Relaxed structures from a DFT study of these cases:
- the etch step (*Si)2(*SiH)SnH + F2(g) → (*Si)(*SiH)SnHF + *SiF (F2 breaking the Sn-Si back bond; Sn in place of the reacting Si atom) on Si(100)-(2×1), with one H on each dimer atom
- the etch step F2(g) → F (on a further Si) + F (on the site's own Sn and its neighbour Si), with the surface's Sn-Si parted (the first reaction of F2 near the Sn-Si back bond of (*Si)2(*SiH)SnH; Sn in place of the reacting Si atom) on Si(100)-(2×1), with one H on each dimer atom

They can include metastable forms, forms that only their symmetry keeps from distorting, and reference structures, such as a clean host or a free molecule. Many lattices were held, and may come from another functional. Learned potentials proposed many of the starting structures, and made any amorphous part.

A slab (24 H, 55 Si and 1 Sn atoms), relaxed in r2SCAN+rVV10 with the first 32 atoms held:
80
Lattice="10.8715 0 0 0 10.8715 0 0 0 22.5" pbc="T T F"
H 0.806 0.806 6.005
H 6.239 0.804 6
H 1.912 1.912 6.005
H 7.35 1.914 6
H 3.524 3.524 6.005
H 8.957 3.522 6
H 4.63 4.63 6.005
H 10.068 4.632 6
H 0.804 6.239 6
H 6.242 6.242 6.005
H 7.348 7.348 6.005
H 1.914 7.35 6
H 3.522 8.957 6
H 8.959 8.959 6.005
H 4.632 10.068 6
H 10.066 10.066 6.005
Si 0 0 6.928
Si 5.436 0 6.928
Si 2.718 2.718 6.928
Si 8.154 2.718 6.928
Si 0 5.436 6.928
Si 5.436 5.436 6.928
Si 2.718 8.154 6.928
Si 8.154 8.154 6.928
Si 4.077 1.359 8.287
Si 9.513 1.359 8.287
Si 1.359 4.077 8.287
Si 6.795 4.077 8.287
Si 4.077 6.795 8.287
Si 9.513 6.795 8.287
Si 1.359 9.513 8.287
Si 6.795 9.513 8.287
Si 8.128 0.025 9.64
Si 5.453 2.701 9.647
Si 10.855 2.738 9.642
Si 8.172 5.414 9.638
Si 2.696 5.458 9.644
Si 0.027 8.126 9.641
Si 5.416 8.17 9.642
Si 2.74 10.853 9.637
Si 1.37 1.364 10.923
Si 4.071 4.081 10.93
Si 6.791 6.785 10.923
Si 9.514 9.511 10.903
Si 6.791 1.362 11.08
Si 9.509 4.075 11.065
Si 1.363 6.791 11.085
Si 4.078 9.515 11.065
Si 8.157 8.155 12.219
Si 0 10.868 12.218
Si 2.719 2.725 12.257
Si 5.428 5.434 12.254
Si 8.159 2.721 12.47
Si 10.854 5.434 12.469
Si 2.72 8.171 12.469
Si 5.431 10.867 12.471
Si 9.574 1.264 13.703
Si 4.009 1.421 13.731
Si 1.353 3.959 13.716
Si 6.732 4.145 13.727
Si 4.196 6.8 13.714
Si 9.434 6.874 13.713
Si 6.889 9.452 13.705
Si 1.28 9.591 13.711
Si 2.203 0.502 14.938
Si 0.468 2.173 14.933
Si 7.651 5.949 14.937
Si 5.981 7.685 14.933
Si 10.367 8.66 14.931
Si 8.664 10.362 14.929
Si 5.063 3.093 14.999
Sn 3.21 4.946 15.187
H 2.568 0.118 16.334
H 0.092 2.559 16.325
H 5.547 2.61 16.325
H 8.034 5.583 16.333
H 5.594 8.06 16.325
H 10.746 8.282 16.324
H 8.283 10.744 16.32
H 2.762 5.394 16.782

A slab (2 F, 24 H, 55 Si and 1 Sn atoms), relaxed in r2SCAN+rVV10 with the first 32 atoms held:
82
Lattice="10.8715 0 0 0 10.8715 0 0 0 25" pbc="T T F"
H 0.806 0.806 6.005
H 6.239 0.804 6
H 1.912 1.912 6.005
H 7.35 1.914 6
H 3.524 3.524 6.005
H 8.957 3.522 6
H 4.63 4.63 6.005
H 10.068 4.632 6
H 0.804 6.239 6
H 6.242 6.242 6.005
H 7.348 7.348 6.005
H 1.914 7.35 6
H 3.522 8.957 6
H 8.959 8.959 6.005
H 4.632 10.068 6
H 10.066 10.066 6.005
Si 0 0 6.928
Si 5.436 0 6.928
Si 2.718 2.718 6.928
Si 8.154 2.718 6.928
Si 0 5.436 6.928
Si 5.436 5.436 6.928
Si 2.718 8.154 6.928
Si 8.154 8.154 6.928
Si 4.077 1.359 8.287
Si 9.513 1.359 8.287
Si 1.359 4.077 8.287
Si 6.795 4.077 8.287
Si 4.077 6.795 8.287
Si 9.513 6.795 8.287
Si 1.359 9.513 8.287
Si 6.795 9.513 8.287
Si 2.724 0.015 9.613
Si 8.131 0.023 9.638
Si 5.456 2.701 9.649
Si 10.853 2.746 9.65
Si 2.695 5.453 9.645
Si 0.027 8.119 9.638
Si 5.43 8.146 9.63
Si 8.167 5.414 9.676
Si 1.363 1.375 10.938
Si 4.058 4.066 10.936
Si 9.503 9.491 10.898
Si 6.744 6.754 10.987
Si 4.105 9.558 10.959
Si 6.812 1.376 11.075
Si 9.548 4.091 11.11
Si 1.368 6.79 11.086
Si 10.845 0.002 12.202
Si 8.169 8.116 12.226
Si 2.744 2.704 12.288
Si 2.724 8.282 12.332
Si 5.326 5.407 12.352
Si 5.471 10.816 12.405
Si 8.156 2.748 12.488
Si 0.055 5.426 12.556
Si 4.036 1.3 13.668
Si 9.568 1.268 13.701
Si 9.424 6.838 13.748
Si 4.136 6.998 13.671
Si 6.901 9.423 13.688
Si 1.259 9.579 13.663
Si 1.478 3.946 13.83
Si 6.692 4.124 13.786
F 2.897 6.493 14.639
Si 2.219 0.439 14.908
Si 0.495 2.126 14.927
Si 10.368 8.648 14.918
Si 8.667 10.354 14.919
Si 5.241 2.745 15.032
Si 7.605 5.952 14.982
Si 5.952 7.704 14.974
Sn 3.262 4.213 15.807
H 5.926 2.054 16.163
H 2.599 0.041 16.296
H 0.129 2.466 16.335
H 5.586 8.187 16.331
H 10.78 8.304 16.31
H 8.279 10.726 16.311
H 7.992 5.6 16.378
F 4.514 5.664 16.368
H 2.46 4 17.315

A slab (2 F, 24 H, 55 Si and 1 Sn atoms), relaxed in r2SCAN+rVV10 with the first 32 atoms held:
82
Lattice="10.8715 0 0 0 10.8715 0 0 0 25" pbc="T T F"
H 0.806 0.806 6.005
H 6.239 0.804 6
H 1.912 1.912 6.005
H 7.35 1.914 6
H 3.524 3.524 6.005
H 8.957 3.522 6
H 4.63 4.63 6.005
H 10.068 4.632 6
H 0.804 6.239 6
H 6.242 6.242 6.005
H 7.348 7.348 6.005
H 1.914 7.35 6
H 3.522 8.957 6
H 8.959 8.959 6.005
H 4.632 10.068 6
H 10.066 10.066 6.005
Si 0 0 6.928
Si 5.436 0 6.928
Si 2.718 2.718 6.928
Si 8.154 2.718 6.928
Si 0 5.436 6.928
Si 5.436 5.436 6.928
Si 2.718 8.154 6.928
Si 8.154 8.154 6.928
Si 4.077 1.359 8.287
Si 9.513 1.359 8.287
Si 1.359 4.077 8.287
Si 6.795 4.077 8.287
Si 4.077 6.795 8.287
Si 9.513 6.795 8.287
Si 1.359 9.513 8.287
Si 6.795 9.513 8.287
Si 8.132 0.021 9.643
Si 10.857 2.737 9.64
Si 8.159 5.417 9.64
Si 2.7 5.458 9.639
Si 0.021 8.13 9.644
Si 5.42 8.161 9.641
Si 2.738 10.864 9.633
Si 5.458 2.698 9.655
Si 1.369 1.368 10.935
Si 4.081 4.097 10.936
Si 6.787 6.783 10.948
Si 9.501 9.498 10.918
Si 9.497 4.065 11.049
Si 4.094 9.535 11.036
Si 6.788 1.346 11.086
Si 1.369 6.788 11.075
Si 10.858 0 12.219
Si 8.134 8.159 12.249
Si 2.753 2.726 12.26
Si 5.409 5.443 12.304
Si 10.841 5.426 12.437
Si 2.718 8.215 12.424
Si 8.158 2.71 12.469
Si 5.496 10.785 12.48
Si 9.541 1.226 13.719
Si 4.022 1.345 13.68
Si 1.294 3.897 13.683
Si 6.774 4.176 13.742
Si 4.236 6.945 13.71
Si 9.446 6.862 13.698
Si 1.275 9.596 13.702
Si 6.799 9.276 13.805
Si 2.21 0.488 14.939
Si 0.444 2.128 14.947
Si 10.366 8.652 14.915
Si 8.604 10.303 14.907
Si 5.325 2.796 14.969
Si 7.732 5.94 15
Sn 2.754 5.426 15.114
Si 5.873 7.447 15.339
F 4.189 3.759 15.768
H 6.004 2.114 16.102
H 2.588 0.105 16.33
H 0.097 2.56 16.333
H 8.221 5.421 16.312
H 10.77 8.261 16.3
H 8.302 10.7 16.316
F 5.199 6.222 16.359
H 5.744 8.488 16.398
H 2.272 5.717 16.731

A slab (2 F, 24 H, 55 Si and 1 Sn atoms), relaxed in r2SCAN+rVV10 with the first 32 atoms held:
82
Lattice="10.8715 0 0 0 10.8715 0 0 0 25" pbc="T T F"
H 0.806 0.806 6.005
H 6.239 0.804 6
H 1.912 1.912 6.005
H 7.35 1.914 6
H 3.524 3.524 6.005
H 8.957 3.522 6
H 4.63 4.63 6.005
H 10.068 4.632 6
H 0.804 6.239 6
H 6.242 6.242 6.005
H 7.348 7.348 6.005
H 1.914 7.35 6
H 3.522 8.957 6
H 8.959 8.959 6.005
H 4.632 10.068 6
H 10.066 10.066 6.005
Si 0 0 6.928
Si 5.436 0 6.928
Si 2.718 2.718 6.928
Si 8.154 2.718 6.928
Si 0 5.436 6.928
Si 5.436 5.436 6.928
Si 2.718 8.154 6.928
Si 8.154 8.154 6.928
Si 4.077 1.359 8.287
Si 9.513 1.359 8.287
Si 1.359 4.077 8.287
Si 6.795 4.077 8.287
Si 4.077 6.795 8.287
Si 9.513 6.795 8.287
Si 1.359 9.513 8.287
Si 6.795 9.513 8.287
Si 2.724 0.014 9.612
Si 8.132 0.023 9.638
Si 5.456 2.702 9.649
Si 10.853 2.746 9.65
Si 2.695 5.454 9.645
Si 0.027 8.119 9.638
Si 5.431 8.145 9.63
Si 8.167 5.414 9.676
Si 1.363 1.374 10.937
Si 4.057 4.066 10.937
Si 9.504 9.492 10.898
Si 6.742 6.753 10.989
Si 4.106 9.559 10.958
Si 6.813 1.377 11.075
Si 9.549 4.091 11.11
Si 1.369 6.792 11.086
Si 10.844 0.004 12.204
Si 8.169 8.116 12.226
Si 2.745 2.701 12.285
Si 2.725 8.285 12.331
Si 5.322 5.408 12.357
Si 5.473 10.816 12.403
Si 8.156 2.75 12.489
Si 0.056 5.428 12.554
Si 4.037 1.297 13.666
Si 9.569 1.271 13.704
Si 9.424 6.838 13.748
Si 4.132 7.003 13.675
Si 6.903 9.424 13.686
Si 1.258 9.581 13.663
Si 1.481 3.946 13.825
Si 6.692 4.124 13.787
F 2.89 6.507 14.648
Si 2.221 0.44 14.908
Si 0.5 2.129 14.927
Si 10.369 8.647 14.918
Si 8.667 10.355 14.92
Si 5.247 2.737 15.032
Si 7.604 5.955 14.981
Si 5.952 7.707 14.971
Sn 3.274 4.222 15.791
H 5.931 2.041 16.161
H 2.602 0.042 16.296
H 0.136 2.47 16.335
F 4.562 5.665 16.307
H 5.588 8.192 16.328
H 10.783 8.3 16.309
H 8.278 10.725 16.312
H 7.988 5.603 16.378
H 2.481 4.067 17.309
